Relaxed surfaces of Ta2O5 (I-4)

Miller indices refer to the conventional cell with roughly a = 15.8 Å, c = 3.8 Å. A slab's termination, or an adsorbate's site, needn't be the most stable one. Unless it was free, the lattice is the bulk crystal's, which may come from another functional.

A (101) slab (75 O and 30 Ta atoms), relaxed in r2SCAN with the first 37 atoms held:
105
Lattice="11.361 0 0 0.3213 11.3564 0 0 0 26.3031" pbc="T T F"
O 4.006 5.608 11.164
O 11.361 11.044 11.424
O 7.047 5.136 11.611
O 9.504 3.756 11.822
O 5.395 8.794 12.007
Ta 8.842 5.927 12.055
O 8.113 7.6 12.249
O 3.695 1.11 12.379
Ta 5.359 5.21 12.353
O 10.635 6.428 12.468
Ta 7.495 9.511 12.485
O 6.719 11.259 12.642
O 1.776 5.035 12.658
Ta 5.841 1.712 12.869
Ta 0.999 7.155 12.887
O 9.199 10.065 12.864
O 5 3.532 13.03
O 0.398 8.875 13.08
O 7.505 2.394 13.233
O 2.892 7.713 13.33
Ta 11.04 10.732 13.282
O 10.004 1.237 13.457
Ta 9.405 2.959 13.635
O 5.385 6.563 13.606
O 1.193 0.038 13.724
Ta 4.544 8.383 13.766
O 8.631 5.082 13.852
O 3.993 10.198 13.958
Ta 2.895 0.589 14.12
O 11.13 3.686 14.058
O 6.695 8.99 14.224
O 2.284 2.507 14.314
Ta 1.568 4.193 14.436
O 4.993 1.304 14.609
O 0.9 6.358 14.701
O 3.363 4.983 14.879
O 10.718 10.42 15.139
O 5.111 6.217 6.944
O 7.974 6.034 7.457
Ta 6.22 5.79 8.186
O 11.418 7.084 8.204
O 8.878 8.381 8.248
O 7.152 0.518 8.382
O 10.027 4.545 8.371
Ta 9.585 6.514 8.39
O 6.206 9.44 8.402
O 6.058 3.87 8.46
O 4.545 1.566 8.776
Ta 8.081 10.033 8.797
O 9.877 10.756 9.041
Ta 6.463 2.138 9.146
O 2.302 5.753 9.057
Ta 1.683 7.597 9.189
O 3.5 8.308 9.243
O 1.002 9.468 9.168
O 10.827 1.77 9.387
O 5.945 7.046 9.61
O 8.212 2.748 9.673
Ta 11.664 11.192 9.653
O 1.846 0.571 9.75
Ta 10.069 3.389 9.853
Ta 5.189 8.873 9.885
O 9.211 6.219 10.148
Ta 3.558 1.093 10.289
O 4.58 10.664 10.288
O 0.401 4.206 10.443
O 2.959 3.062 10.51
O 7.534 9.674 10.522
Ta 2.213 4.713 10.682
O 5.772 1.922 10.899
O 1.4 7.199 10.959
O 6.379 4.682 15.424
O 8.878 3.06 15.52
O 4.581 8.259 15.707
Ta 8.27 5.369 15.864
O 7.572 7.064 16.04
O 2.996 0.527 16.114
Ta 4.699 4.739 16.159
O 1.078 3.902 16.328
O 10.113 5.75 16.256
Ta 6.911 8.958 16.28
O 6.101 10.74 16.337
Ta 5.161 1.128 16.703
Ta 0.448 6.639 16.691
O 8.546 9.547 16.747
O 4.407 3.042 16.778
O 2.285 7.251 16.994
O 11.104 8.259 16.961
O 9.359 0.771 17.163
Ta 10.403 10.249 17.245
O 6.818 1.836 17.32
Ta 8.614 2.47 17.257
Ta 4.018 7.979 17.44
O 0.956 10.987 17.421
O 8.064 4.393 17.487
O 4.544 6.048 17.521
Ta 2.344 0.154 17.831
O 5.891 8.435 17.83
Ta 0.658 3.553 18.061
O 3.282 9.661 18.113
O 4.246 0.736 18.273
O 10.274 3.032 18.251
O 0.687 5.428 18.355
O 1.714 2.004 18.485
O 10.244 10.031 18.963

A (100) slab (50 O and 20 Ta atoms), relaxed in r2SCAN:
70
Lattice="3.8209 0 0 0 15.8381 0 0 0 30.7935" pbc="T T F"
O 3.813 13.636 7.171
O 0.005 6.537 7.72
O 1.911 8.603 7.873
Ta 1.915 6.492 8.244
O 1.923 4.578 8.464
O 3.815 10.734 8.598
Ta 3.812 12.931 8.724
Ta 1.905 10.144 8.844
O 1.903 12.295 8.779
O 0.024 2.733 9.286
Ta 1.949 3.033 9.62
O 0.031 14.427 9.927
O 1.913 6.856 9.984
O 1.927 0.986 10.061
O 1.903 9.512 10.505
Ta 0.786 15.785 11.068
O 1.929 3.718 11.279
O 3.817 7.982 11.636
O 1.96 12.132 11.579
Ta 1.906 7.889 11.764
O 1.878 14.821 12.167
O 3.809 1.144 12.253
O 1.9 6.125 12.537
Ta 1.93 12.941 13.117
Ta 1.903 4.424 13.238
O 3.816 3.915 13.265
O 1.912 8.819 13.436
O 0.005 13.326 13.614
O 1.9 2.31 13.89
Ta 3.802 1.805 14.129
O 1.904 11.372 14.293
O 3.814 0.16 14.866
O 1.911 5.091 14.99
Ta 1.914 9.682 15.095
O 1.912 14.044 15.232
O 0.002 9.713 15.562
Ta 0.003 14.075 15.699
O 0 2.828 15.804
O 1.903 7.759 15.927
O 3.814 12.386 16.501
Ta 1.892 6.114 16.664
O 3.811 5.609 16.903
O 1.916 10.431 17.18
O 0.001 14.938 17.357
O 1.906 4.004 17.528
Ta 3.814 3.495 17.555
Ta 0.02 10.816 17.676
O 3.811 1.794 18.256
O 1.899 6.775 18.54
O 3.788 8.936 18.626
Ta 3.817 0.03 19.029
O 0.049 11.625 19.215
O 1.907 15.775 19.157
O 0.019 4.201 19.515
Ta 2.697 7.972 19.725
O 3.814 14.246 20.289
O 0.017 6.933 20.732
O 0.002 1.063 20.81
O 1.941 9.33 20.866
Ta 0.038 4.886 21.174
O 1.934 5.186 21.507
Ta 3.816 13.613 21.949
O 3.813 11.462 22.015
Ta 1.902 10.826 22.07
O 1.905 13.023 22.195
O 0.012 3.341 22.33
Ta 0.005 1.427 22.549
O 0.001 15.154 22.92
O 1.916 1.382 23.074
O 1.903 10.121 23.623

A (101) slab (75 O and 30 Ta atoms), relaxed in r2SCAN with the first 38 atoms held:
105
Lattice="11.361 0 0 0.3213 11.3564 0 0 0 25.8658" pbc="T T F"
O 5.636 1.929 10.895
O 1.542 6.983 10.987
O 4.006 5.608 11.164
O 11.361 11.044 11.424
O 7.047 5.136 11.611
O 9.504 3.756 11.822
O 5.395 8.794 12.007
Ta 8.842 5.927 12.055
O 8.113 7.6 12.249
O 3.695 1.11 12.379
Ta 5.359 5.21 12.353
O 10.635 6.428 12.468
Ta 7.495 9.511 12.485
O 6.719 11.259 12.642
O 1.776 5.035 12.658
Ta 5.841 1.712 12.869
Ta 0.999 7.155 12.887
O 9.199 10.065 12.864
O 5 3.532 13.03
O 0.398 8.875 13.08
O 7.505 2.394 13.233
O 2.892 7.713 13.33
Ta 11.04 10.732 13.282
O 10.004 1.237 13.457
Ta 9.405 2.959 13.635
O 5.385 6.563 13.606
O 1.193 0.038 13.724
Ta 4.544 8.383 13.766
O 8.631 5.082 13.852
O 3.993 10.198 13.958
Ta 2.895 0.589 14.12
O 11.13 3.686 14.058
O 6.695 8.99 14.224
O 2.284 2.507 14.314
Ta 1.568 4.193 14.436
O 4.993 1.304 14.609
O 0.9 6.358 14.701
O 3.363 4.983 14.879
O 5.11 6.258 6.943
O 7.971 6.06 7.465
O 0.514 11.208 7.513
Ta 6.212 5.806 8.177
O 11.42 7.047 8.212
O 10.004 4.555 8.318
O 8.878 8.368 8.321
O 7.132 0.53 8.414
O 6.048 3.877 8.436
Ta 9.591 6.509 8.392
O 6.175 9.444 8.355
O 4.545 1.564 8.718
Ta 8.117 10.051 8.844
O 2.314 5.67 8.993
Ta 6.433 2.148 9.134
O 3.496 8.286 9.145
Ta 1.681 7.607 9.199
Ta 0.372 11.224 9.233
O 9.755 10.737 9.276
O 10.769 1.819 9.433
O 0.962 9.288 9.461
O 5.947 7.043 9.627
O 8.152 2.789 9.731
O 1.876 0.568 9.751
Ta 10.036 3.411 9.818
Ta 5.182 8.893 9.792
Ta 3.555 1.105 10.232
O 9.224 6.154 10.183
O 4.587 10.66 10.302
O 2.954 3.057 10.492
O 0.36 4.237 10.453
Ta 2.182 4.724 10.594
O 7.421 9.633 10.552
O 10.781 10.533 15.322
O 6.423 4.682 15.49
O 8.953 2.943 15.579
O 4.642 8.302 15.741
Ta 8.291 5.389 15.797
O 7.635 7.082 16.001
Ta 4.699 4.743 16.134
O 2.881 0.473 16.153
O 1.059 3.751 16.341
O 10.119 5.794 16.28
Ta 6.932 8.971 16.256
O 6.149 10.752 16.367
Ta 5.168 1.147 16.646
Ta 0.452 6.695 16.669
O 4.411 3.049 16.781
O 8.604 9.537 16.854
O 2.279 7.347 16.965
Ta 10.456 10.316 17.029
O 11.069 8.317 17.121
O 6.828 1.826 17.263
Ta 8.62 2.514 17.302
Ta 4.046 7.981 17.43
O 9.347 0.657 17.479
O 8.113 4.353 17.5
O 4.511 6.047 17.511
O 5.955 8.42 17.816
O 0.861 10.863 17.767
Ta 2.375 0.138 17.882
Ta 0.695 3.542 18.072
O 3.326 9.655 18.165
O 4.223 0.74 18.254
O 10.312 3.015 18.287
O 0.737 5.462 18.258
O 1.719 1.972 18.532

A (211) slab (100 O and 40 Ta atoms), relaxed in r2SCAN with the first 55 atoms held:
140
Lattice="11.361 0 0 -0.9638 12.5436 0 0 0 28.9164" pbc="T T F"
O 2.284 4.832 11.684
O 6.405 1.726 11.846
O 10 3.312 11.769
O 4.755 9.343 12.008
O 8.855 6.076 12.335
O 1.124 7.608 12.264
O 1.198 2.481 12.648
Ta 2.903 3.152 12.626
O 5.002 4.013 12.585
O 8.883 0.9 12.743
Ta 10.718 1.696 12.707
Ta 7.181 0.222 12.75
O 4.119 11.9 12.779
O 0.25 9.879 13.114
O 7.979 8.353 13.198
O 4.37 6.56 13.339
O 3.678 1.65 13.534
Ta 4.395 8.392 13.547
O 0.072 0.093 13.667
O 6.828 11.105 13.729
O 2.708 8.891 14.102
O 6.863 5.797 14.243
O 10.481 7.343 14.176
Ta 0.913 7.991 14.212
O 3.059 4.238 14.279
Ta 5.21 4.998 14.288
Ta 8.756 6.509 14.269
Ta 4.235 0.058 14.423
O 10.397 2.545 14.388
O 6.381 0.833 14.461
Ta -0.293 11.143 14.544
O 1.607 11.836 14.533
Ta 7.545 9.675 14.629
O 9.343 10.307 14.634
O 5.749 8.776 14.741
O 1.641 6.528 15.047
O 9.357 5.009 15.132
O 5.762 3.422 15.209
O 4.113 11.04 15.371
O 0.481 9.305 15.626
O 8.212 7.773 15.698
O 4.36 5.709 15.948
O 0.555 4.177 16.01
Ta 2.26 4.848 15.988
O 4.44 1.052 16.142
Ta 6.538 1.919 16.113
O 8.24 2.597 16.105
Ta 10.076 3.393 16.069
O -0.392 11.575 16.477
O 7.337 10.049 16.561
O 3.727 8.256 16.702
O 3.035 3.347 16.897
Ta 3.753 10.089 16.91
O 10.79 1.789 17.03
O 7.15 0.258 17.092
O 7.946 2.343 6.916
O -0.082 3.768 6.963
Ta 1.632 4.35 7.434
O 4.683 1.396 7.636
O -0.805 12.109 7.577
Ta 9.607 2.964 7.723
Ta 6.549 1.34 7.854
O 2.578 3.004 8.045
O 6.158 12.156 8.057
O 5.437 7.079 8.221
O 10.249 1.61 8.601
O 1.544 5.472 8.767
O 9.195 4.131 9.019
O 1.814 0.763 9.341
Ta 3.479 1.378 9.309
Ta 10.293 12.335 9.299
O 6.585 2.215 9.406
O 8.435 11.679 9.431
O 4.84 10.249 9.478
Ta 6.75 10.876 9.549
O 5.151 4.593 9.71
Ta 5.086 6.495 9.826
O 8.716 6.554 9.936
O 0.804 8.01 9.869
O 7.455 9.224 10.022
O -0.24 10.798 10.1
O 3.448 12.518 10.056
O 3.296 6.957 10.256
O -0.177 5.509 10.684
O 3.719 2.539 10.807
Ta 1.543 6.382 10.814
Ta 9.437 4.868 10.902
O 11.049 0.879 11.049
Ta 5.957 3.367 11.009
Ta 3.899 10.82 11.02
O 6.308 7.104 11.131
Ta 0.292 9.328 11.106
O 2.227 10.131 11.083
O 6.146 11.682 11.114
O 7.508 4.228 11.155
Ta 8.17 7.809 11.167
O 9.876 8.699 11.293
O 9.91 9.022 17.519
O 2.11 10.596 17.518
O 1.981 0.85 17.709
O 2.209 5.856 17.686
Ta 4.607 6.779 17.655
O 6.268 7.493 17.658
Ta 8.12 8.384 17.683
Ta 0.26 9.826 17.681
Ta 3.532 1.736 17.776
O 9.728 4.396 17.756
Ta 0.018 0.234 17.921
O 5.756 2.608 17.872
Ta 6.898 11.324 18.044
O 8.679 12.063 17.999
O 5.04 10.567 18.153
O 5.098 5.12 18.484
O 1.026 8.355 18.737
O 8.778 6.95 18.765
O -0.22 11.13 18.908
O 7.559 9.613 18.951
O 3.614 7.329 19.232
O 2.674 2.915 19.341
Ta 9.532 5.308 19.281
Ta 1.781 6.68 19.279
O 4.315 0.832 19.37
Ta 6.067 3.812 19.395
O -0.069 5.983 19.575
O -0.097 1.266 19.686
O 7.614 4.784 19.688
O 6.826 12.039 19.927
O 7.157 2.234 20.212
O 9.918 3.801 20.562
O 2.332 5.421 20.73
O 4.835 3.822 20.819
Ta 2.848 3.587 20.969
Ta 10.821 2.315 21.094
Ta 7.695 0.816 21.16
Ta 4.329 0.541 21.257
O 2.489 11.648 21.634
O 1.037 3.033 21.756
O 9.401 1.309 21.966
O 3.404 1.989 22.012
O 6.127 0.421 22.095

A (110) slab (25 O and 10 Ta atoms), relaxed in r2SCAN with the first 14 atoms held:
35
Lattice="3.8209 0 0 1.9105 11.1992 0 0 0 26.1726" pbc="T T F"
Ta 3.784 4.942 11.009
O 1.883 5.477 11.123
O 3.834 0.727 11.38
O 3.8 7.122 11.684
Ta 1.889 7.606 11.909
O 1.897 9.335 12.518
O 3.802 4.379 12.831
Ta 0 0 13.245
O 1.91 0 13.245
O 1.892 6.82 13.659
O 3.808 1.865 13.972
Ta 3.8 3.593 14.581
O 1.89 4.078 14.806
O 1.924 10.472 15.11
O 2.736 5.217 6.788
O 4.948 7.453 7.06
Ta 4.639 5.7 7.267
O 3.318 9.202 7.812
Ta 5.322 9.117 8.31
O 5.296 10.974 8.688
O 4.348 5.554 9.009
O 1.65 1.659 9.241
Ta 3.669 1.381 9.713
O 1.644 8.297 9.896
O 3.535 3.319 10.192
O 3.8 5.596 15.37
Ta 1.891 6.083 15.769
O 1.906 7.937 16.355
O 3.809 2.849 16.489
Ta 1.916 9.757 16.768
O 3.822 9.736 17.245
O 1.886 5.357 17.357
O 3.817 0.384 17.848
Ta 3.814 2.151 18.135
O 1.904 2.377 18.709

A (100) slab (25 O and 10 Ta atoms), relaxed in RPBE with the first 21 atoms held:
35
Lattice="3.863 0 0 0 16.1244 0 0 0 25.7953" pbc="T T F"
O 0.016 2.615 10.481
Ta 1.96 2.922 10.96
O 1.939 7.234 11.042
O 3.853 12.108 11.101
Ta 1.921 11.59 11.273
O 1.952 1.03 11.7
O 3.843 14.927 11.868
O 1.924 9.917 12.07
O 1.939 3.625 12.667
Ta 0.966 0 12.898
O 0 8.062 12.898
Ta 1.931 8.062 12.898
O 1.939 12.499 13.128
O 1.924 6.207 13.725
O 3.843 1.197 13.927
O 1.952 15.095 14.095
Ta 1.921 4.535 14.522
O 3.853 4.017 14.694
O 1.939 8.89 14.753
Ta 1.96 13.202 14.835
O 0.016 13.51 15.315
O 3.859 10.284 7.152
Ta 1.928 10.033 7.752
O 1.929 8.305 8.206
O 0 6.451 8.88
O 1.927 10.967 9.329
Ta 1.935 6.429 9.395
O 1.929 4.624 9.823
O 1.929 11.5 15.972
Ta 1.935 9.696 16.4
O 1.927 5.157 16.467
O 0 9.674 16.915
O 1.929 7.82 17.59
Ta 1.928 6.092 18.044
O 3.859 5.84 18.644

A (100) slab (25 O and 10 Ta atoms), relaxed in RPBE with the first 27 atoms held:
35
Lattice="3.863 0 0 0 16.1244 0 0 0 25.7953" pbc="T T F"
O 3.859 10.284 5.902
Ta 1.928 10.033 6.502
O 1.929 8.305 6.956
O 0 6.451 7.63
Ta 1.935 6.429 8.145
O 1.927 10.967 8.079
O 1.929 4.624 8.573
O 0.016 2.615 9.231
Ta 1.96 2.922 9.71
O 1.939 7.234 9.792
O 3.853 12.108 9.851
Ta 1.921 11.59 10.023
O 1.952 1.03 10.45
O 3.843 14.927 10.618
O 1.924 9.917 10.82
O 1.939 3.625 11.417
Ta 0.966 0 11.648
O 0 8.062 11.648
Ta 1.931 8.062 11.648
O 1.939 12.499 11.878
O 1.924 6.207 12.475
O 3.843 1.197 12.677
O 1.952 15.095 12.845
Ta 1.921 4.535 13.272
O 3.853 4.017 13.444
O 1.939 8.89 13.503
Ta 1.96 13.202 13.585
O 0 13.336 14.068
O 1.921 11.485 14.737
O 1.924 5.145 15.219
Ta 1.931 9.69 15.156
O 3.858 9.65 15.677
O 1.924 7.796 16.352
Ta 1.924 6.071 16.802
O 3.856 5.816 17.403

A (100) slab with H added as an adsorbate (1 H, 50 O and 20 Ta atoms), relaxed in RPBE with the first 54 atoms held:
71
Lattice="7.726 0 0 0 16.1244 0 0 0 25.7953" pbc="T T F"
O 3.859 10.284 5.902
O 7.722 10.284 5.902
Ta 1.928 10.033 6.502
Ta 5.791 10.033 6.502
O 1.929 8.305 6.956
O 5.792 8.305 6.956
O 0 6.451 7.63
O 3.863 6.451 7.63
Ta 1.935 6.429 8.145
Ta 5.798 6.429 8.145
O 1.927 10.967 8.079
O 5.79 10.967 8.079
O 1.929 4.624 8.573
O 5.792 4.624 8.573
O 0.016 2.615 9.231
O 3.879 2.615 9.231
Ta 1.96 2.922 9.71
Ta 5.823 2.922 9.71
O 1.939 7.234 9.792
O 5.802 7.234 9.792
O 3.853 12.108 9.851
O 7.716 12.108 9.851
Ta 1.921 11.59 10.023
Ta 5.784 11.59 10.023
O 1.952 1.03 10.45
O 5.815 1.03 10.45
O 3.843 14.927 10.618
O 7.706 14.927 10.618
O 1.924 9.917 10.82
O 5.787 9.917 10.82
O 1.939 3.625 11.417
O 5.802 3.625 11.417
Ta 0.966 0 11.648
Ta 4.829 0 11.648
O 0 8.062 11.648
Ta 1.931 8.062 11.648
O 3.863 8.062 11.648
Ta 5.794 8.062 11.648
O 1.939 12.499 11.878
O 5.802 12.499 11.878
O 1.924 6.207 12.475
O 5.787 6.207 12.475
O 3.843 1.197 12.677
O 7.706 1.197 12.677
O 1.952 15.095 12.845
O 5.815 15.095 12.845
Ta 1.921 4.535 13.272
Ta 5.784 4.535 13.272
O 3.853 4.017 13.444
O 7.716 4.017 13.444
O 1.939 8.89 13.503
O 5.802 8.89 13.503
Ta 1.96 13.202 13.585
Ta 5.823 13.202 13.585
H 7.001 0.917 13.282
O 0.001 13.381 14.07
O 3.863 13.367 14.063
O 1.915 11.504 14.712
O 5.79 11.504 14.716
Ta 1.932 9.696 15.149
Ta 5.796 9.696 15.149
O 1.92 5.14 15.21
O 5.791 5.137 15.212
O 3.857 9.687 15.665
O 7.72 9.681 15.668
O 1.925 7.826 16.321
O 5.784 7.826 16.321
Ta 1.924 6.097 16.783
Ta 5.787 6.096 16.783
O 3.855 5.844 17.376
O 7.718 5.846 17.374
